Relaxed structures from a DFT study of these cases:
- a Ga vacancy near the interface of amorphous SiO2 on amorphous InGaZnO4
- a Ga vacancy with added H near the interface of amorphous SiO2 on amorphous InGaZnO4

They can include metastable forms and reference structures, such as a clean host or a free molecule. Learned potentials proposed many of the starting structures, and made any amorphous part.

A periodic cell (Ga19In20O150Si35Zn20, charge -1), relaxed in r2SCAN:
244
Lattice="11 0 0 0 11 0 0 0 26.3236" pbc="T T T"
Si 9.305 10.092 0.101
O 4.74 10.332 0.074
O 7.612 10.007 0.182
O 9.76 0.576 0.353
O 6.694 1.923 0.362
Zn 8.815 2.154 0.602
O 4.612 3.804 0.554
Zn 0.476 5.81 0.568
O 1.552 7.515 0.56
Ga 6.268 0.198 0.737
O 2.109 2.538 0.707
O 2.109 10.482 0.834
In 5.424 5.841 0.969
O 9.584 6.051 1.014
O 6.738 7.456 1.137
O 10.007 9.081 1.187
Zn 2.99 3.92 1.948
In 8.714 7.579 2.003
Ga 0.892 8.769 1.98
In 1.888 1.06 2.221
O 9.029 3.224 2.163
O 1.068 4.775 2.181
O 6.052 10.842 2.496
O 4.284 5.459 2.679
Zn 4.551 9.467 2.678
Ga 10.66 3.662 2.84
O 2.6 8.511 2.912
O 6.017 2.915 3.114
O 10.872 7.538 3.16
O 0.737 10.344 3.161
O 0.442 2.087 3.379
O 3.14 2.552 3.359
O 3.496 10.973 3.368
Zn 7.891 2.562 3.566
O 8.191 8.583 3.733
Ga 5.556 4.558 3.778
Zn 3.625 7.043 3.752
O 7.015 5.715 3.885
Zn 0.78 5.949 3.887
Zn 7.399 10.318 3.878
In 5.053 1.275 3.99
O 5.086 8.29 4.134
O 8.574 0.822 4.238
Ga 2.22 9.928 4.257
O 10.258 4.672 4.389
In 10.651 0.596 4.67
Zn 6.744 7.495 4.785
O 2.354 6.254 4.972
In 9.947 8.162 4.975
Ga 2.6 2.261 5.128
O 6.14 10.927 5.277
O 4.765 4.715 5.421
O 1.824 0.605 5.48
O 7.359 3.151 5.484
In 8.273 5.084 5.458
O 4.311 2.034 5.841
O 2.78 9.074 5.786
O 10.836 9.803 5.774
O 1.793 3.65 6.029
O 8.432 7.168 6.039
Zn 4.998 9.408 5.956
Zn 10.852 3.666 6.072
O 10.129 1.856 6.279
Ga 3.105 4.992 6.254
O 0.189 7.019 6.323
In 7.901 1.207 6.382
Ga 1.938 7.576 6.571
Ga 5.522 3.462 6.668
O 6.085 7.943 6.752
O 9.537 4.733 7.085
O 8.312 10.257 7.126
O 3.252 6.483 7.391
In 2.22 10.541 7.36
O 6.63 4.914 7.47
O 6.214 1.979 7.611
Ga 7.672 8.545 7.561
Zn 10.165 9.83 7.636
O 3.898 3.971 7.778
O 4.405 10.144 7.752
Ga 10.187 6.427 7.857
Zn 5.333 6.518 7.895
Ga 4.869 0.889 8.103
Zn 10.543 1.701 8.214
O 1.785 8.58 8.267
O 8.622 2.199 8.444
Ga 8.072 4.092 8.412
O 9.415 8.076 8.425
O 3.042 1.248 8.468
O 0.462 10.995 8.494
Ga 2.562 3.059 8.613
O 0.736 3.137 8.821
O 0.688 5.901 8.845
O 7.02 8.819 9.326
O 9.112 5.3 9.415
In 2.533 6.797 9.472
O 4.668 7.395 9.578
O 5.741 0.568 9.786
Ga 7.335 1.648 9.784
In 5.059 9.441 9.841
Ga 10.892 4.48 9.877
Zn 1.043 9.416 9.922
O 6.956 3.495 9.96
O 3.178 2.969 10.416
Zn 5.125 3.797 10.573
In 8.643 8.641 10.556
O 3.773 5.391 10.664
O 3.05 10.039 10.708
O 10.353 9.827 10.766
In 2.762 1.029 10.866
O 8.458 0.895 11.041
O 1.598 7.903 11.132
O 9.869 3.481 11.156
In 8.275 4.806 11.39
O 0.877 5.103 11.371
Ga 10.231 0.53 11.502
Ga 4.935 6.573 11.541
Zn 2.614 4.287 11.75
O 9.088 6.908 11.704
O 0.873 1.328 11.771
O 6.386 5.479 11.857
O 4.799 8.401 12.025
O 5.394 2.618 12.119
In 0.211 6.868 12.385
O 7.498 9.311 12.361
Zn 0.008 3.851 12.71
In 2.737 8.902 12.726
Zn 7.757 0.314 12.762
O 3.408 1.049 12.936
O 9.748 0.017 13.294
O 5.878 0.182 13.261
Si 4.947 1.566 13.287
O 7.835 3.654 13.328
O 4.306 5.796 13.286
Zn 8.431 7.845 13.375
Ga 5.828 9.228 13.388
O 2.198 4.302 13.624
O 2.017 7.04 13.642
O 10.305 8.373 13.608
O 10.249 5.44 13.681
O 1.221 10.195 13.746
In 5.791 4.231 13.776
In 1.581 1.361 13.942
O 8.194 2.318 13.858
O 10.844 2.557 14.106
Si 2.879 5.719 14.088
Si 10.641 9.87 14.064
O 4.106 9.289 14.416
O 6.756 7.955 14.471
O 5.061 2.448 14.612
Si 9.468 2.579 14.946
Si 9.785 5.446 15.219
O 6.275 5.403 15.355
O 8.655 6.603 15.424
O 9.199 3.999 15.647
Si 7.013 6.767 15.591
O 10.234 9.995 15.635
O 3.219 5.787 15.666
O 2.021 1.851 15.842
Si 4.08 9.686 16.008
O 9.541 1.474 16.098
O 0.072 5.709 16.155
O 5.343 10.669 16.197
O 2.735 10.43 16.496
O 7.813 10.676 16.627
Si 9.396 10.954 16.623
O 4.344 3.792 17.013
O 4.305 8.433 16.988
Si 2.446 0.941 17.072
Si 3.516 5.162 17.113
O 6.682 7.312 17.082
Si 6.425 0.227 17.244
O 6.275 1.84 17.348
Si 0.539 5.518 17.675
O 2.048 4.938 17.796
O 3.757 1.435 17.903
Si 4.911 2.565 17.875
Si 5.279 7.491 17.867
O 4.421 6.136 18.053
O 9.952 10.749 18.12
O 1.287 0.907 18.199
O 0.478 7.011 18.31
O 10.523 4.556 18.497
O 6.261 10.643 18.751
Si 10.926 0.692 19.003
O 10.088 2.056 19.237
O 5.704 8.134 19.305
O 5.258 3.11 19.372
O 2.509 8.117 19.613
Si 1.061 7.397 19.747
Si 10.312 3.561 19.75
Si 5.766 9.651 19.911
O 0.266 0.032 20.433
O 4.239 9.961 20.367
O 3.084 4.075 20.479
O 0.07 8.413 20.52
O 1.247 6.053 20.613
O 0.623 3.526 20.689
Si 4.665 3.86 20.657
O 9.062 4.052 20.675
O 5.279 5.35 20.87
Si 3.249 8.805 20.886
Si 1.718 4.606 21.124
Si 0.542 9.737 21.341
O 6.638 9.817 21.258
O 3.992 7.626 21.728
O 2.101 9.54 21.755
O 4.932 2.987 21.99
Si 4.986 6.397 22.069
Si 8.778 3.951 22.264
O 6.432 6.988 22.432
O 7.502 3.009 22.535
O 1.86 4.757 22.722
O 10.749 9.877 22.718
O 8.858 8.049 22.821
Si 6.68 10.367 22.803
O 6.004 0.834 22.927
O 8.494 5.415 22.944
Si 6.059 2.436 23.003
O 10.117 3.431 23
O 8.261 10.606 23.117
Si 7.824 6.877 23.204
O 4.34 5.551 23.318
Si 9.371 9.48 23.417
Si 2.893 5.072 23.914
O 6.035 9.352 23.858
O 5.727 2.947 24.504
Si 10.538 3.46 24.571
O 0.708 2.367 24.792
O 2.944 3.695 24.773
O 2.38 6.357 24.777
O 7.577 6.911 24.814
O 9.643 9.386 24.997
O 2.966 0.936 25.116
O 2.822 9.104 25.102
O 10.888 4.953 25.156
O 9.111 3.201 25.335
Si 2.209 2.377 25.422
In 8.695 5.293 25.688
In 6.22 8.464 25.672
Si 2.757 7.602 25.758
Si 3.141 10.502 25.913
Si 5.914 3.251 26.085
O 4.316 7.327 26.239
O 6.858 4.576 26.32

A periodic cell (Ga19In20O150Si35Zn20, charge -1), relaxed in r2SCAN:
244
Lattice="11 0 0 0 11 0 0 0 26.3236" pbc="T T T"
O 7.648 10.008 0.148
Si 9.343 10.106 0.068
O 4.738 10.329 0.176
O 9.785 0.589 0.34
O 6.751 1.93 0.337
O 4.664 3.793 0.548
O 1.608 7.508 0.533
Zn 8.873 2.176 0.63
Zn 0.527 5.814 0.602
Ga 6.32 0.21 0.723
O 2.161 2.553 0.739
O 2.067 10.472 0.818
In 5.48 5.829 0.936
O 9.633 6.054 1.022
O 6.794 7.448 1.142
O 10.051 9.095 1.148
Ga 0.968 8.817 1.918
Zn 3.046 3.946 1.988
In 8.775 7.598 1.994
In 1.927 1.079 2.227
O 9.12 3.27 2.169
O 1.136 4.808 2.223
O 6.148 10.897 2.489
Zn 4.633 9.515 2.602
O 4.369 5.47 2.66
O 2.679 8.556 2.842
Ga 10.741 3.699 2.888
O 6.092 2.95 3.108
O 10.949 7.574 3.104
O 0.777 10.368 3.163
O 3.552 0.018 3.294
O 0.529 2.124 3.401
O 3.235 2.599 3.418
Zn 7.962 2.585 3.538
Zn 3.71 7.091 3.662
O 8.257 8.635 3.725
Ga 5.659 4.606 3.763
O 7.119 5.753 3.89
Zn 7.477 10.388 3.893
In 5.096 1.319 3.966
Zn 0.828 6.014 3.963
O 5.185 8.317 4.049
O 8.685 0.878 4.237
Ga 2.292 9.96 4.201
O 10.346 4.675 4.462
In 10.754 0.665 4.728
Zn 6.853 7.531 4.742
O 2.504 6.282 4.918
In 10.05 8.303 4.881
Ga 2.653 2.325 5.171
O 6.167 10.974 5.229
O 7.449 3.196 5.448
O 4.876 4.736 5.412
O 1.906 0.657 5.466
In 8.383 5.077 5.473
O 2.89 9.12 5.69
Zn 5.026 9.421 5.83
O 10.977 9.855 5.795
O 4.368 2.019 5.914
O 1.885 3.746 6.049
O 8.714 7.096 5.988
O 0.336 7.032 6.111
Zn 10.947 3.778 6.211
O 10.237 1.964 6.328
Ga 3.215 5.08 6.258
In 8.051 1.312 6.366
Ga 2.066 7.632 6.459
Ga 5.643 3.527 6.675
O 6.256 8.011 6.662
O 8.482 10.337 6.889
O 9.556 4.809 7.27
O 6.758 4.939 7.448
O 3.336 6.596 7.395
In 2.24 10.603 7.369
O 6.329 1.978 7.533
Ga 10.111 6.674 7.511
Ga 7.653 8.838 7.57
O 4.403 10.218 7.569
Ga 4.784 1.024 7.746
O 4.032 4.08 7.742
Zn 5.423 6.457 7.709
Zn 10.273 9.891 7.674
O 1.651 8.668 8.047
Zn 10.626 1.813 8.297
O 9.312 8.191 8.348
O 3.051 1.428 8.391
O 0.531 0.119 8.488
O 8.655 2.143 8.488
Ga 8.051 4.061 8.531
Ga 2.701 3.223 8.659
O 0.841 3.344 8.828
O 0.401 6.208 8.811
O 7.1 9.487 9.231
O 5.196 7.462 9.375
In 2.073 7.284 9.502
O 5.472 0.698 9.587
Ga 7.149 1.502 9.589
Ga 10.89 4.687 9.745
In 5.043 9.604 9.675
O 6.78 3.337 9.879
O 9.076 4.691 9.918
Zn 1.003 10.136 10.311
O 3.078 10.179 10.268
O 6.065 6.825 10.414
O 3.37 3.229 10.457
In 8.602 8.878 10.52
O 3.27 6.103 10.623
O 10.071 10.373 10.561
In 3.244 1.127 10.875
Zn 5.311 3.504 11.147
O 8.085 1.251 11.217
O 1.341 8.374 11.268
O 0.649 5.149 11.351
In 8.293 3.493 11.53
Zn 2.512 4.578 11.529
O 9.19 7.177 11.482
Ga 10.172 0.924 11.587
O 10.227 2.786 11.574
Ga 4.67 6.727 11.635
O 1.188 0.936 11.727
O 4.965 1.763 11.99
O 4.566 8.568 12.046
O 7.384 9.316 12.316
O 6.631 4.247 12.444
In 0.097 6.968 12.362
Zn 7.713 0.269 12.89
Zn 0.205 3.91 12.942
In 2.642 9.009 12.971
O 4.336 5.76 13.147
Zn 8.325 7.732 13.134
O 9.718 0.011 13.27
O 3.358 0.325 13.269
Ga 5.77 9.072 13.426
Si 4.802 1.087 13.467
O 2.171 4.328 13.457
O 1.99 6.997 13.56
O 10.115 5.431 13.653
O 10.12 8.318 13.716
O 5.936 10.925 13.669
In 1.501 1.168 13.909
Si 2.92 5.703 13.972
O 1.067 10.068 13.956
O 8.059 2.159 14.051
Si 10.467 9.819 14.125
O 10.805 2.456 14.212
O 6.712 7.634 14.259
In 6.415 3.569 14.39
O 4.926 2.214 14.585
O 4.092 8.987 14.628
Si 9.379 2.444 14.983
Si 9.712 5.393 15.215
O 9.044 3.947 15.543
O 6.297 5.221 15.501
O 3.267 5.724 15.557
O 8.614 6.529 15.568
Si 6.979 6.649 15.559
O 2.093 1.828 15.731
O 10.045 9.982 15.679
O 0.038 5.545 16.123
Si 3.97 9.571 16.144
O 9.515 1.485 16.276
O 5.227 10.556 16.347
O 2.626 10.391 16.506
O 7.722 10.665 16.695
Si 9.3 10.946 16.716
O 4.325 3.708 16.924
O 6.504 7.406 16.909
Si 2.373 0.933 17.009
Si 3.532 5.105 17.017
Si 6.334 0.167 17.318
O 6.176 1.788 17.338
O 4.089 8.414 17.253
Si 0.535 5.402 17.64
O 2.07 4.893 17.711
O 3.642 1.41 17.927
Si 4.815 2.514 17.874
Si 5.213 7.448 17.88
O 1.134 0.982 18.048
O 4.458 6.026 17.994
O 9.876 10.675 18.2
O 0.434 6.888 18.293
O 10.576 4.402 18.484
O 6.215 10.634 18.844
Si 10.897 0.647 18.995
O 5.185 3.095 19.344
O 5.758 8.049 19.302
O 10.031 1.965 19.361
O 2.469 7.941 19.643
Si 0.984 7.296 19.74
Si 10.342 3.479 19.788
Si 5.735 9.561 19.938
O 4.188 9.82 20.349
O 0.432 10.967 20.352
O 3.098 4.173 20.494
O 0.02 8.374 20.464
Si 4.665 3.858 20.649
O 0.674 3.42 20.704
O 9.12 4.056 20.701
O 1.084 5.971 20.653
O 5.368 5.306 20.874
Si 3.215 8.663 20.891
Si 1.694 4.571 21.152
Si 0.547 9.674 21.292
O 6.58 9.732 21.299
O 4 7.522 21.735
O 2.07 9.382 21.775
O 4.933 2.957 21.963
Si 5.032 6.332 22.081
Si 8.807 3.932 22.283
O 7.517 2.997 22.523
O 6.451 6.964 22.476
O 10.71 9.907 22.628
O 1.867 4.72 22.745
O 8.88 8.035 22.808
Si 6.648 10.34 22.817
O 5.996 0.818 22.899
Si 6.068 2.42 22.979
O 10.146 3.41 23.021
O 8.523 5.394 22.971
O 8.23 10.579 23.115
Si 7.861 6.861 23.217
O 4.382 5.469 23.312
Si 9.374 9.482 23.384
Si 2.922 5.047 23.915
O 5.993 9.364 23.903
O 5.739 2.924 24.484
Si 10.583 3.451 24.591
O 2.437 6.363 24.74
O 0.746 2.353 24.824
O 2.974 3.688 24.798
O 7.642 6.923 24.829
O 9.694 9.418 24.957
O 2.877 9.106 25.105
O 3.01 0.935 25.155
O 10.944 4.942 25.174
O 9.153 3.204 25.35
Si 2.248 2.374 25.453
In 8.754 5.294 25.696
Si 2.811 7.593 25.736
In 6.271 8.448 25.682
Si 3.158 10.493 25.942
Si 5.954 3.245 26.058
O 4.371 7.312 26.215
O 6.896 4.577 26.266

A periodic cell (Ga19In20O150Si35Zn20, charge -2, net moment 1 μB), relaxed in r2SCAN:
244
Lattice="11 0 0 0 11 0 0 0 26.3236" pbc="T T T"
Si 9.356 10.102 0.067
O 7.69 10.051 0.23
O 9.861 0.578 0.284
O 6.836 2.026 0.467
O 4.675 3.824 0.627
Zn 0.516 5.906 0.579
O 1.557 7.641 0.557
Ga 6.365 0.282 0.704
Zn 8.978 2.172 0.663
O 2.114 2.607 0.747
In 5.446 5.899 0.983
O 9.626 6.08 1.07
O 6.829 7.448 1.084
O 10 9.047 1.136
O 3.058 10.651 1.081
Zn 3.012 4.058 1.978
In 8.709 7.578 2.104
Ga 0.706 8.791 2.076
In 2.03 1.14 2.247
O 9.204 3.253 2.215
O 1.156 4.932 2.194
O 5.89 10.997 2.429
Zn 4.198 9.696 2.575
O 4.343 5.567 2.732
O 0.719 10.594 2.812
Ga 10.801 3.825 2.889
O 2.338 8.577 3.038
O 6.094 3.081 3.211
O 3.262 2.673 3.343
O 10.663 7.666 3.264
O 0.659 2.309 3.525
Zn 7.943 2.757 3.573
O 3.373 0.063 3.706
Zn 3.568 7.181 3.707
O 8.084 8.779 3.692
Zn 7.319 10.514 3.772
In 5.015 1.432 3.949
Ga 5.633 4.723 3.871
O 7.113 5.858 3.869
O 5.011 8.478 3.937
Zn 0.656 6.221 4.12
O 8.573 0.997 4.204
Ga 1.901 10.009 4.348
O 10.293 4.794 4.427
In 10.651 0.86 4.68
Zn 6.653 7.638 4.66
O 2.382 6.349 4.977
Ga 2.483 2.393 5.052
In 9.731 8.574 5.119
O 6.182 0.166 5.254
O 0.198 9.931 5.287
In 8.428 5.246 5.511
O 1.695 0.841 5.601
O 7.357 3.446 5.644
O 4.911 4.931 5.558
Zn 4.865 9.578 5.721
O 4.222 2.16 5.797
O 2.778 9.178 5.794
O 1.813 3.821 6.007
O 8.334 7.282 5.992
Zn 10.904 3.904 6.225
O 0.131 7.238 6.204
In 7.879 1.284 6.332
O 10.031 2.127 6.268
Ga 3.16 5.086 6.274
Ga 1.908 7.705 6.515
O 5.979 8.148 6.588
O 8.619 10.021 6.583
Ga 5.808 3.857 6.891
O 9.646 5.004 7.2
Ga 4.586 1.321 7.429
O 3.134 6.579 7.41
Ga 7.629 8.606 7.39
O 4.374 10.494 7.439
In 2.122 10.637 7.377
O 6.216 2.15 7.617
O 3.927 4.071 7.783
Ga 10.222 6.678 7.779
Zn 5.128 6.821 7.755
O 6.468 5.318 7.929
Zn 10.571 1.866 8.142
O 1.569 8.682 8.196
O 2.947 1.467 8.35
Zn 9.685 10.292 8.266
O 0.425 0.164 8.432
O 8.645 1.157 8.375
O 9.153 8.035 8.481
Ga 2.566 3.24 8.663
O 0.711 3.32 8.812
O 0.546 6.121 8.93
O 7.023 9.419 9.04
O 4.531 7.817 9.339
In 4.966 9.843 9.411
In 2.327 7.134 9.461
Ga 7.266 1.373 9.56
Ga 7.295 5.062 9.577
O 5.476 0.87 9.814
Ga 10.81 4.616 9.832
O 9.078 5.236 9.902
Zn 0.929 9.634 9.998
O 6.952 3.279 10.096
O 2.956 10.131 10.127
O 10.029 10.123 10.341
O 3.243 3.017 10.473
In 8.414 8.711 10.51
Zn 5.145 2.755 10.608
O 3.463 5.788 10.56
In 2.778 0.998 10.795
O 6.59 6.311 10.772
Ga 4.873 6.868 10.95
O 8.116 0.911 11.19
O 1.425 8.103 11.245
O 9.98 2.743 11.314
Ga 10.129 0.774 11.434
O 0.75 4.945 11.371
O 9.192 6.969 11.457
Zn 2.704 4.457 11.692
O 0.985 1.013 11.776
In 8.015 2.93 12.072
O 4.54 8.272 12.106
O 7.311 9.098 12.214
O 5.76 2.289 12.372
In 0.148 6.726 12.393
Zn 7.649 6.441 12.58
O 3.526 0.898 12.845
Zn 0.078 3.689 12.783
Zn 7.798 10.936 12.943
O 7.343 4.604 13.001
In 2.628 8.613 12.996
O 9.798 10.756 13.057
O 4.262 5.156 13.216
Si 5.041 1.237 13.431
Ga 5.786 8.9 13.357
O 2.042 3.975 13.549
O 5.886 10.831 13.491
O 10.184 5.27 13.647
O 2.052 6.65 13.571
O 10.379 8.179 13.59
O 1.253 10.052 13.83
In 1.64 1.228 13.883
O 8.183 1.816 13.946
Si 10.638 9.686 13.972
O 10.803 2.275 14.093
Si 2.865 5.311 14.059
O 6.661 7.391 14.149
In 5.738 3.952 14.167
O 4.078 8.998 14.561
O 5.001 2.118 14.765
Si 9.403 2.274 14.918
Si 9.706 5.222 15.186
O 9.077 3.761 15.476
Si 6.993 6.559 15.546
O 10.164 9.902 15.525
O 3.217 5.482 15.626
O 8.612 6.353 15.555
O 6.197 5.194 15.683
O 2.132 1.761 15.771
O 0.02 5.39 16.142
Si 4.021 9.533 16.1
O 9.624 1.368 16.238
O 5.298 10.497 16.266
O 2.67 10.319 16.497
O 7.809 10.58 16.576
Si 9.403 10.817 16.601
O 6.574 7.429 16.863
Si 2.426 0.848 17.033
O 4.324 3.608 17.096
Si 3.533 5 17.125
Si 6.429 0.083 17.233
O 4.152 8.356 17.186
O 6.249 1.69 17.393
Si 0.512 5.313 17.659
O 2.061 4.843 17.819
Si 5.275 7.394 17.827
Si 4.881 2.374 17.949
O 3.714 1.261 17.952
O 4.483 5.994 17.996
O 1.205 0.894 18.093
O 9.96 10.554 18.103
O 0.394 6.818 18.28
O 10.561 4.329 18.533
O 6.327 10.487 18.736
Si 10.914 0.545 18.96
O 10.061 1.869 19.342
O 5.802 7.958 19.276
O 5.213 2.896 19.46
O 2.469 7.926 19.549
Si 1.009 7.231 19.699
Si 10.326 3.38 19.814
Si 5.803 9.487 19.864
O 4.25 9.765 20.252
O 0.376 10.864 20.348
O 0.056 8.271 20.491
O 3.081 3.971 20.56
O 1.188 5.905 20.593
Si 4.657 3.706 20.723
O 9.068 3.911 20.709
O 0.628 3.382 20.78
Si 3.256 8.623 20.786
O 5.324 5.177 20.885
Si 1.701 4.505 21.178
O 6.642 9.745 21.213
Si 0.587 9.588 21.289
O 4.017 7.465 21.628
O 2.14 9.355 21.697
Si 5.039 6.283 22.032
O 4.92 2.876 22.085
Si 8.782 3.902 22.301
O 6.478 6.902 22.355
O 7.501 2.978 22.627
O 10.825 9.787 22.679
Si 6.761 10.301 22.742
O 1.876 4.777 22.765
O 8.9 8.014 22.77
O 8.527 5.393 22.91
O 6.058 0.746 22.966
O 8.35 10.59 22.979
Si 6.075 2.352 23.082
O 10.125 3.419 23.054
Si 7.855 6.854 23.164
O 4.385 5.522 23.33
Si 9.42 9.446 23.355
O 6.232 9.192 23.757
Si 2.914 5.156 23.942
O 5.73 2.835 24.594
Si 10.583 3.531 24.608
O 0.762 2.445 24.815
O 2.457 6.502 24.753
O 7.628 6.909 24.775
O 2.965 3.823 24.871
O 9.638 9.397 24.948
O 3.01 1.039 25.134
O 10.935 5.039 25.151
O 2.881 9.257 25.176
O 9.185 3.272 25.421
Si 2.25 2.47 25.465
In 8.733 5.361 25.734
In 6.333 8.513 25.66
Si 2.79 7.729 25.792
O 5.122 10.488 25.905
Si 3.481 10.635 25.852
Si 5.976 3.281 26.139
O 6.863 4.65 26.266
O 4.337 7.441 26.312

A periodic cell (Ga19In20O150Si35Zn20, charge +2, net moment 1 μB), relaxed in r2SCAN:
244
Lattice="11 0 0 0 11 0 0 0 26.3236" pbc="T T T"
Si 9.345 10.117 0.105
O 7.646 9.995 0.18
O 4.669 10.28 0.315
O 6.72 1.914 0.368
O 9.778 0.567 0.551
Zn 8.85 2.176 0.64
O 4.658 3.785 0.581
Zn 0.49 5.763 0.602
O 1.576 7.454 0.563
Ga 6.307 0.183 0.738
O 2.105 2.529 0.743
O 1.981 10.405 0.823
In 5.476 5.816 0.961
O 9.594 5.985 1.06
O 10.039 9.031 1.136
O 6.762 7.454 1.175
Zn 3.051 3.909 1.924
Ga 0.892 8.792 1.878
In 8.742 7.569 1.982
In 1.823 1.034 2.183
O 9.168 3.146 2.283
O 1.096 4.766 2.28
Zn 4.542 9.5 2.476
O 6.106 10.91 2.523
O 4.366 5.45 2.715
O 2.567 8.503 2.861
Ga 10.742 3.66 2.999
O 6.105 2.928 3.221
O 10.87 7.545 3.162
O 0.684 10.366 3.163
O 3.461 10.976 3.263
O 3.229 2.594 3.368
O 0.642 2.154 3.642
Zn 7.929 2.509 3.572
Zn 3.632 7.062 3.648
O 8.185 8.59 3.747
Ga 5.615 4.574 3.826
In 5.003 1.289 3.895
Zn 0.797 5.995 3.901
Zn 7.363 10.324 3.921
O 7.103 5.678 3.978
O 5.093 8.341 4.008
Ga 2.22 9.9 4.171
O 8.58 0.821 4.318
O 10.324 4.621 4.609
In 10.659 0.579 4.746
Zn 6.731 7.474 4.673
O 2.445 6.177 4.939
In 9.949 8.21 4.935
Ga 2.431 2.249 5.006
O 6.054 10.995 5.307
O 1.834 0.543 5.442
O 4.885 4.693 5.521
In 8.382 5.073 5.554
O 7.353 3.211 5.715
O 2.765 9.006 5.688
O 4.205 1.999 5.791
Zn 4.945 9.327 5.817
O 10.883 9.772 5.841
O 8.541 7.128 6.091
Ga 3.193 4.951 6.223
O 0.236 6.933 6.212
O 1.877 3.568 6.264
Zn 10.86 3.677 6.346
In 7.88 1.184 6.395
O 10.124 1.877 6.352
Ga 1.976 7.512 6.465
O 6.077 7.871 6.638
Ga 5.72 3.549 6.793
O 8.308 10.192 6.954
Ga 4.552 0.931 7.275
In 2.055 10.437 7.273
O 3.209 6.399 7.405
O 9.435 4.797 7.46
Ga 7.63 8.534 7.473
O 4.321 10.14 7.566
O 6.077 1.833 7.686
Ga 10.202 6.571 7.72
Zn 10.09 9.816 7.671
O 4.013 3.902 7.869
O 6.6 4.907 7.874
Zn 5.294 6.61 7.916
O 1.653 8.516 8.16
O 2.929 1.216 8.254
Zn 10.417 1.625 8.3
Ga 2.428 2.988 8.35
O 9.326 8.06 8.413
O 8.451 2.012 8.451
O 0.4 10.975 8.473
O 0.619 3.156 8.746
Ga 8.072 3.965 8.733
O 0.484 5.986 8.966
O 6.946 9.009 9.177
In 2.421 6.892 9.395
Ga 6.936 1.43 9.524
O 4.518 7.544 9.498
Zn 4.862 3.942 9.737
In 4.946 9.575 9.67
Ga 10.912 4.477 9.89
Zn 0.987 9.501 9.929
O 6.652 3.247 10.015
O 5.437 0.547 10.094
O 3.121 3.005 10.214
O 9.157 4.104 10.25
In 8.51 8.704 10.486
O 3.767 5.462 10.565
O 10.21 9.929 10.593
O 2.883 10.034 10.565
In 2.985 1.035 10.671
O 8.444 1.179 11.132
O 1.565 7.904 11.074
O 7.043 5.52 11.364
Ga 4.741 6.799 11.415
O 6.642 6.815 11.354
Ga 10.261 0.513 11.491
O 0.773 4.852 11.47
O 9.246 7.109 11.518
O 0.947 1.264 11.628
Zn 2.656 4.25 11.602
In 7.826 3.084 11.868
O 4.702 8.574 11.978
In 0.162 6.894 12.261
O 7.497 9.381 12.326
O 7.559 5.178 12.54
O 5.729 2.806 12.573
O 3.522 1.156 12.739
In 2.719 8.996 12.679
Zn 7.865 0.257 12.935
O 4.524 5.878 13.164
Zn 8.473 7.836 13.217
O 5.936 0.173 13.334
Zn 0.523 4.148 13.325
O 9.842 10.956 13.251
Si 5.015 1.518 13.368
Ga 5.832 9.234 13.371
O 2.472 4.391 13.544
O 2.119 7.075 13.517
O 10.352 8.331 13.64
O 10.307 5.565 13.709
O 1.266 10.161 13.725
In 1.601 1.29 13.757
O 8.211 2.199 13.767
O 10.817 2.523 13.893
Si 3.083 5.873 13.966
Si 10.686 9.819 14.085
O 6.82 7.904 14.347
In 5.354 4.065 14.426
O 4.138 9.31 14.418
O 4.784 2.171 14.818
Si 9.441 2.527 14.793
Si 9.787 5.48 15.24
O 6.531 5.349 15.287
O 9.165 3.997 15.419
O 3.472 5.812 15.539
O 8.723 6.661 15.536
Si 7.086 6.809 15.545
O 1.976 1.929 15.629
O 10.267 10.009 15.63
O 9.623 1.506 16.019
Si 4.083 9.742 16.01
O 0.104 5.593 16.158
O 5.398 10.635 16.254
O 2.75 10.562 16.389
Si 9.449 0.007 16.609
O 7.862 10.74 16.641
Si 2.42 1.083 16.914
O 4.547 3.904 16.852
O 6.592 7.39 16.96
O 4.194 8.485 17.012
Si 3.607 5.221 17.055
Si 6.47 0.246 17.282
O 6.3 1.866 17.327
O 2.143 4.89 17.644
Si 0.611 5.451 17.672
O 3.71 1.619 17.751
Si 4.95 2.632 17.811
Si 5.248 7.576 17.84
O 1.251 1.095 18.026
O 4.441 6.186 18.036
O 10.015 10.783 18.093
O 0.583 6.942 18.296
O 10.638 4.48 18.515
O 6.284 10.718 18.805
Si -0.001 0.733 18.954
O 10.098 2.03 19.314
O 5.233 3.214 19.294
O 5.742 8.192 19.256
O 2.559 8.029 19.666
Si 10.376 3.531 19.802
Si 1.083 7.362 19.762
Si 5.768 9.683 19.93
O 0.498 0.021 20.305
O 4.228 9.947 20.366
O 3.124 4.195 20.467
O 0.09 8.427 20.461
Si 4.698 3.925 20.632
O 0.694 3.474 20.729
O 9.139 4.086 20.709
O 1.175 6.031 20.668
O 5.364 5.386 20.884
Si 3.277 8.771 20.924
Si 1.738 4.607 21.157
Si 0.589 9.747 21.278
O 6.609 9.794 21.303
O 4.064 7.633 21.78
O 2.107 9.471 21.793
O 4.969 3.009 21.936
Si 5.051 6.398 22.108
Si 8.825 3.962 22.29
O 7.528 3.046 22.547
O 6.486 6.997 22.517
O 10.71 9.99 22.59
O 1.906 4.715 22.754
Si 6.651 10.385 22.832
O 5.993 0.861 22.908
O 8.919 8.083 22.867
Si 6.077 2.46 22.974
O 10.148 3.408 23.034
O 8.57 5.424 23.01
Si 7.904 6.895 23.238
O 8.227 10.622 23.151
O 4.396 5.516 23.335
Si 9.403 9.555 23.389
Si 2.953 5.025 23.927
O 5.98 9.427 23.941
O 5.737 2.95 24.492
Si 10.579 3.417 24.596
O 0.738 2.312 24.822
O 2.988 3.647 24.805
O 2.438 6.298 24.803
O 7.669 6.937 24.86
O 9.749 9.545 24.968
O 2.861 9.057 25.139
O 3.003 0.892 25.211
O 10.937 4.903 25.201
Si 2.237 2.343 25.444
O 9.15 3.166 25.369
In 8.75 5.272 25.672
In 6.278 8.419 25.664
Si 2.794 7.544 25.771
Si 3.114 10.442 25.972
Si 5.946 3.238 26.065
O 6.901 4.557 26.315
O 4.354 7.301 26.277
